Relaxed structures from a DFT study of a free-standing (001) film of 6 cation layers cut from polar orthorhombic (Pca21) ZrO2; polar axis c, 1×2 cell, with 2 × (OH⁻ added on the positive face and H⁺ added on the negative face), doped with 1 Si for Zr per 53 Å² cell

They can include metastable forms, forms that only their symmetry keeps from distorting, and reference structures, such as a clean host or a free molecule. Many lattices were held, and may come from another functional. Learned potentials proposed many of the starting structures, and made any amorphous part.

A film (4 H, 50 O, 1 Si and 23 Zr atoms), relaxed in r2SCAN+rVV10:
78
Lattice="5.0622 0 0 0 10.5463 0 0 0 30.6" pbc="T T F"
H 1.613 1.919 7.014
O 2.225 1.277 7.402
H 3.537 4.778 7.428
O 2.779 4.155 7.466
O 4.748 5.999 8.106
O 0.662 8.637 8.184
O 0.35 3.21 8.327
O 4.474 0.571 8.692
Zr 3.621 2.438 8.715
Zr 1.25 4.919 8.77
Zr 1.244 10.47 8.794
Zr 4.141 7.727 8.917
O 2.444 6.514 9.772
O 2.847 9.195 9.783
O 2.259 1.298 10.027
O 2.76 3.85 10.018
O 0.469 4.632 10.717
O 4.797 7.226 10.711
O 4.614 2.074 10.842
O 0.527 9.846 10.758
Zr 3.798 0.211 11.153
Zr 3.713 5.358 11.246
Zr 1.58 8.079 11.182
Zr 1.383 2.767 11.333
O 2.426 6.623 12.434
O 2.898 9.247 12.41
O 2.398 1.323 12.524
O 2.802 3.992 12.535
O 4.74 5.871 13.143
O 0.558 8.492 13.14
O 4.762 0.606 13.158
O 0.496 3.256 13.245
Zr 3.851 7.702 13.737
Zr 1.454 10.313 13.734
Zr 3.796 2.392 13.778
Zr 1.427 5.079 13.805
O 2.424 1.177 15.044
O 2.846 3.831 15.044
O 2.438 6.48 15.013
O 2.851 9.102 15.001
O 4.793 7.178 15.617
O 0.486 9.818 15.639
O 4.77 1.908 15.688
O 0.503 4.569 15.703
Zr 3.813 0.102 16.297
Zr 1.471 2.743 16.296
Zr 3.807 5.405 16.3
Zr 1.45 8.034 16.274
O 2.809 9.232 17.547
O 2.446 1.328 17.576
O 2.853 3.982 17.554
O 2.422 6.638 17.551
O 4.802 0.625 18.221
O 0.496 3.265 18.173
O 4.778 5.943 18.211
O 0.44 8.543 18.185
Zr 3.847 2.399 18.783
Zr 1.449 5.097 18.786
Zr 3.742 7.728 18.902
Zr 1.484 10.263 18.859
O 2.848 3.805 20.02
O 3.027 9.318 20.04
O 2.364 1.293 20.112
O 2.505 6.353 20.051
O 0.415 4.49 20.7
O 4.824 1.878 20.84
O 0.547 9.75 20.76
O 4.703 7.229 20.979
Zr 3.749 0.194 21.308
Zr 1.594 2.85 21.334
Zr 3.706 5.29 21.257
Si 0.269 8.489 21.807
O 2.654 4.197 22.506
O 1.549 7.976 22.649
O 2.397 1.275 22.655
H 2.382 8.474 22.741
O 4.148 9.239 22.674
H 2.584 1.422 23.586

A film (4 H, 50 O, 1 Si and 23 Zr atoms), relaxed in r2SCAN+rVV10:
78
Lattice="5.0622 0 0 0 10.5463 0 0 0 30.6" pbc="T T F"
H 1.415 1.993 7.01
O 2.024 1.353 7.408
H 3.333 4.858 7.437
O 2.575 4.234 7.473
O 4.544 6.077 8.115
O 0.462 8.714 8.193
O 0.147 3.29 8.341
O 4.272 0.65 8.7
Zr 3.416 2.517 8.722
Zr 1.041 0.002 8.802
Zr 1.047 4.999 8.78
Zr 3.94 7.806 8.927
O 2.243 6.593 9.787
O 2.646 9.274 9.796
O 2.056 1.379 10.03
O 2.558 3.931 10.025
O 0.265 4.714 10.728
O 4.598 7.304 10.719
O 0.327 9.926 10.768
O 4.409 2.152 10.851
Zr 3.595 0.289 11.161
Zr 1.379 8.158 11.196
Zr 1.177 2.847 11.338
Zr 3.511 5.441 11.256
O 2.698 9.324 12.427
O 2.193 1.4 12.52
O 2.599 4.072 12.539
O 2.227 6.704 12.454
O 0.352 8.568 13.142
O 4.558 0.687 13.169
O 4.535 5.953 13.161
O 0.295 3.335 13.254
Zr 1.249 10.388 13.74
Zr 3.582 2.474 13.775
Zr 1.23 5.164 13.813
Zr 3.654 7.783 13.762
O 2.211 1.257 15.033
O 2.633 3.913 15.046
O 2.238 6.562 15.045
O 2.651 9.178 15.029
O 0.287 9.891 15.631
O 4.534 2.001 15.695
O 0.284 4.642 15.687
O 4.606 7.265 15.656
Zr 3.62 0.165 16.296
Zr 1.226 2.827 16.272
Zr 3.609 5.492 16.305
Zr 1.268 8.133 16.338
O 2.215 1.4 17.527
O 2.611 4.054 17.541
O 2.256 6.706 17.614
O 2.656 9.354 17.6
O 4.639 0.753 18.2
O 0.29 3.342 18.207
O 4.624 5.966 18.202
O 0.273 8.659 18.184
Zr 3.545 2.474 18.679
Zr 1.273 5.109 18.856
Zr 3.643 7.784 18.882
Zr 1.325 10.451 18.945
O 2.876 3.954 20.025
O 2.298 1.466 20.092
O 2.533 9.032 20.106
O 2.308 6.428 20.165
O 4.749 7.144 20.727
O 0.225 10.006 20.7
O 0.395 4.355 20.852
Zr 3.662 5.355 21.337
Zr 1.332 8.083 21.368
Zr 1.701 2.878 21.517
Si 0.056 10.52 22.269
O 0.642 1.473 22.425
O 2.9 4.005 22.6
O 2.589 6.884 22.629
O 3.58 0.147 22.763
O 0.899 9.295 22.968
H 2.968 9.997 23.022
H 2.565 6.896 23.59

A film (4 H, 50 O, 1 Si and 23 Zr atoms), relaxed in r2SCAN+rVV10:
78
Lattice="5.0622 0 0 0 10.5463 0 0 0 30.5" pbc="T T F"
H 1.564 1.994 6.99
O 2.193 1.343 7.337
O 2.783 4.208 7.42
H 3.543 4.831 7.379
O 4.767 6.038 7.989
O 0.724 8.65 8.112
O 0.339 3.256 8.231
O 4.457 0.582 8.52
Zr 3.617 2.468 8.637
Zr 1.245 4.947 8.708
Zr 1.222 10.51 8.71
Zr 4.167 7.758 8.807
O 2.481 6.53 9.696
O 2.883 9.215 9.783
O 2.255 1.314 9.963
O 2.74 3.864 9.974
O 4.859 7.213 10.558
O 0.512 9.874 10.646
O 4.613 2.086 10.66
O 0.455 4.642 10.662
Zr 3.776 0.237 11.086
Zr 1.594 8.096 11.092
Zr 3.712 5.416 11.182
Zr 1.353 2.774 11.263
O 2.454 6.683 12.362
O 2.387 1.358 12.48
O 2.794 4.036 12.491
O 2.873 9.305 12.52
O 4.83 0.751 12.894
O 0.514 8.485 12.89
O 4.79 5.998 13.053
O 0.44 3.321 13.187
Zr 3.755 2.393 13.689
Zr 1.428 5.146 13.692
Zr 1.272 10.259 13.664
Zr 3.906 7.821 13.798
O 2.7 6.339 14.836
O 4.645 9.641 14.904
O 2.294 1.045 15.023
O 2.782 3.731 15.021
O 2.14 8.904 15.45
O 4.71 1.804 15.552
O 0.444 4.573 15.639
O 0.01 7.143 15.584
Zr 1.34 2.739 16.158
Zr 3.779 5.417 16.205
Zr 3.647 0.037 16.286
Si 1.196 7.928 16.41
O 2.151 6.854 17.314
O 2.326 1.473 17.528
O 2.731 4.126 17.502
O 0.353 8.781 17.572
O 4.774 0.83 17.989
O 2.858 9.464 17.975
O 0.328 3.433 18.1
O 4.603 6.16 18.177
Zr 1.303 5.208 18.624
Zr 3.711 2.489 18.695
Zr 1.31 10.467 18.811
Zr 3.762 7.903 18.949
O 2.63 3.915 19.94
O 2.269 6.545 19.914
O 2.394 1.302 20.045
O 4.956 9.45 19.986
O 2.437 9.249 20.566
O 4.86 1.694 20.696
O 0.165 4.442 20.778
O 4.58 7.1 20.842
Zr 3.433 5.363 21.232
Zr 3.795 0.115 21.338
Zr 1.48 2.862 21.262
Zr 0.951 8.254 21.537
O 2.516 4.096 22.491
O 2.398 1.234 22.581
O 2.211 6.888 22.593
O 4.957 9.561 22.58
H 1.951 6.355 23.351
H 2.529 1.439 23.51

A film (4 H, 50 O, 1 Si and 23 Zr atoms), relaxed in r2SCAN+rVV10:
78
Lattice="5.0622 0 0 0 10.5463 0 0 0 30.6" pbc="T T F"
H 1.576 2.078 7.001
O 2.201 1.425 7.353
O 2.778 4.289 7.422
H 3.537 4.912 7.375
O 4.759 6.127 7.984
O 0.698 8.75 8.149
O 0.333 3.337 8.221
O 4.454 0.675 8.581
Zr 1.229 0.061 8.734
Zr 3.616 2.562 8.654
Zr 1.235 5.035 8.701
Zr 4.135 7.839 8.807
O 2.459 6.618 9.691
O 2.871 9.312 9.773
O 2.25 1.419 9.984
O 2.733 3.958 9.98
O 0.441 4.733 10.639
O 4.826 7.32 10.566
O 4.614 2.194 10.693
O 0.535 9.996 10.687
Zr 3.792 0.34 11.087
Zr 1.563 8.194 11.092
Zr 3.699 5.489 11.182
Zr 1.352 2.888 11.288
O 2.452 6.786 12.352
O 2.39 1.46 12.497
O 2.778 4.136 12.516
O 2.892 9.396 12.475
O 0.519 8.602 12.919
O 4.798 0.814 12.953
O 4.798 6.072 13.001
O 0.431 3.395 13.207
Zr 1.358 10.417 13.601
Zr 3.846 7.822 13.692
Zr 3.759 2.477 13.765
Zr 1.418 5.218 13.764
O 2.72 6.403 14.831
O 4.807 9.727 15.044
O 2.338 1.141 15.057
O 2.787 3.818 15.059
O 2.174 9.06 15.323
O 5.029 7.273 15.485
O 4.73 1.878 15.636
O 0.472 4.686 15.646
Si 0.703 8.647 15.926
Zr 1.363 2.819 16.245
Zr 3.785 5.525 16.263
Zr 3.637 0.212 16.501
O 0.253 9.118 17.412
O 2.821 4.145 17.548
O 2.358 6.756 17.464
O 2.318 1.541 17.612
O 0.333 3.553 18.035
O 2.78 9.532 18.02
O 4.758 0.962 18.187
O 4.737 6.285 18.161
Zr 1.387 5.314 18.563
Zr 3.746 2.673 18.841
Zr 3.532 7.828 18.835
Zr 1.222 10.452 19.022
O 2.257 3.871 19.988
O 2.373 6.474 20.046
O 4.982 8.918 19.954
O 2.683 1.233 20.123
O 2.414 9.052 20.562
O 0.308 0.797 20.838
O 4.685 3.437 20.773
O 4.909 6.259 21.148
Zr 1.455 2.485 21.322
Zr 3.314 5.038 21.369
Zr 3.841 10.24 21.437
Zr 0.979 7.808 21.503
O 2.292 3.791 22.582
O 4.905 9.009 22.601
O 2.607 0.924 22.669
O 2.376 6.637 22.676
H 2.094 6.252 23.512
H 2.716 1.133 23.599

A film (4 H, 50 O, 1 Si and 23 Zr atoms), relaxed in r2SCAN+rVV10:
78
Lattice="5.0622 0 0 0 10.5463 0 0 0 30.6" pbc="T T F"
H 1.501 1.934 6.988
O 2.132 1.333 7.409
O 2.554 4.311 7.507
H 3.298 4.934 7.464
O 0.112 3.442 8.24
O 4.521 0.691 8.643
O 4.418 6.311 8.574
O 0.419 8.581 8.628
Zr 3.496 2.512 8.689
Zr 1.192 10.452 8.81
Zr 1.062 5.071 8.866
Si 4.219 7.795 9.299
O 3.019 8.956 9.615
O 2.249 1.252 10.009
O 2.587 3.864 10.011
O 2.196 6.498 9.976
O 4.555 2.122 10.812
O 0.322 4.635 10.76
O 0.619 9.964 10.829
O 4.607 7.375 10.873
Zr 3.824 0.247 11.175
Zr 3.584 5.417 11.239
Zr 1.52 8.078 11.202
Zr 1.315 2.782 11.356
O 2.868 9.285 12.377
O 2.378 1.368 12.514
O 2.725 4.041 12.54
O 2.337 6.665 12.517
O 4.73 0.666 13.124
O 4.67 5.895 13.145
O 0.53 8.537 13.17
O 0.445 3.29 13.261
Zr 3.82 7.724 13.735
Zr 1.419 10.352 13.715
Zr 3.729 2.454 13.786
Zr 1.35 5.128 13.833
O 2.374 1.219 15.036
O 2.408 6.504 15.046
O 2.835 9.143 15.023
O 2.778 3.868 15.07
O 4.719 1.949 15.644
O 4.783 7.182 15.58
O 0.455 9.875 15.606
O 0.437 4.607 15.747
Zr 3.779 0.147 16.28
Zr 1.395 2.782 16.304
Zr 3.733 5.458 16.336
Zr 1.413 8.063 16.26
O 2.399 1.398 17.564
O 2.774 4.029 17.594
O 2.381 6.696 17.598
O 2.801 9.321 17.693
O 0.369 8.545 17.984
O 4.791 0.739 18.085
O 0.401 3.314 18.216
O 4.695 6.008 18.252
Zr 3.749 2.424 18.814
Zr 1.357 5.13 18.807
Zr 1.358 10.336 18.804
Zr 3.788 7.8 18.987
O 2.362 1.211 20.099
O 2.701 3.824 20.062
O 2.293 6.417 20.124
O 4.995 9.527 20.131
O 2.484 9.145 20.451
O 4.79 1.719 20.846
O 0.225 4.403 20.853
O 4.639 7.056 20.852
Zr 3.805 0.057 21.401
Zr 1.499 2.783 21.357
Zr 3.478 5.294 21.375
Zr 0.972 8.234 21.558
O 2.308 1.102 22.642
O 2.539 4.011 22.592
O 2.281 6.941 22.682
O 4.933 9.465 22.666
H 2.355 1.211 23.596
H 2.189 6.72 23.612

A film (4 H, 50 O, 1 Si and 23 Zr atoms), relaxed in r2SCAN+rVV10:
78
Lattice="5.0622 0 0 0 10.5463 0 0 0 30.6" pbc="T T F"
H 1.562 1.806 6.983
O 2.181 1.231 7.453
O 2.641 4.249 7.513
H 3.393 4.865 7.477
O 0.191 3.398 8.317
O 4.586 6.256 8.571
O 4.546 0.663 8.724
Zr 3.534 2.47 8.722
O 0.337 8.54 8.84
Zr 1.14 5.028 8.87
Zr 1.203 10.379 8.889
Si 4.077 7.65 9.41
O 3 9.011 9.727
O 2.487 6.611 9.842
O 2.255 1.262 10.032
O 2.663 3.868 10.035
O 0.459 4.695 10.814
O 4.566 2.134 10.86
O 0.65 9.991 10.938
O 4.626 7.316 10.966
Zr 3.822 0.236 11.208
Zr 1.507 8.087 11.202
Zr 3.66 5.358 11.3
Zr 1.349 2.765 11.373
O 2.877 9.253 12.41
O 2.386 1.343 12.534
O 2.327 6.614 12.467
O 2.755 3.997 12.569
O 4.721 0.638 13.174
O 4.655 5.848 13.203
O 0.546 8.5 13.208
O 0.465 3.265 13.275
Zr 3.815 7.704 13.735
Zr 1.423 10.327 13.734
Zr 3.747 2.428 13.813
Zr 1.369 5.101 13.843
O 2.412 6.495 15.035
O 2.847 9.125 15.037
O 2.38 1.204 15.053
O 2.787 3.857 15.085
O 4.78 7.176 15.597
O 0.469 9.865 15.63
O 4.724 1.941 15.671
O 0.452 4.597 15.762
Zr 3.786 0.131 16.297
Zr 1.407 2.769 16.322
Zr 3.745 5.448 16.339
Zr 1.416 8.048 16.268
O 2.408 1.383 17.579
O 2.788 4.016 17.604
O 2.39 6.681 17.596
O 2.812 9.307 17.707
O 0.383 8.53 18
O 4.799 0.726 18.1
O 0.415 3.301 18.233
O 4.703 5.996 18.26
Zr 3.76 2.412 18.827
Zr 1.369 5.12 18.812
Zr 1.367 10.322 18.818
Zr 3.798 7.786 18.997
O 2.37 1.203 20.112
O 2.71 3.815 20.072
O 2.305 6.408 20.126
O 5 9.518 20.143
O 2.489 9.138 20.465
O 4.798 1.712 20.856
O 0.234 4.396 20.866
O 4.649 7.048 20.862
Zr 3.81 0.051 21.412
Zr 1.507 2.777 21.367
Zr 3.488 5.286 21.384
Zr 0.976 8.23 21.571
O 2.548 4.005 22.602
O 2.319 1.101 22.656
O 2.288 6.935 22.688
O 4.939 9.461 22.679
H 2.378 1.224 23.607
H 2.196 6.709 23.617
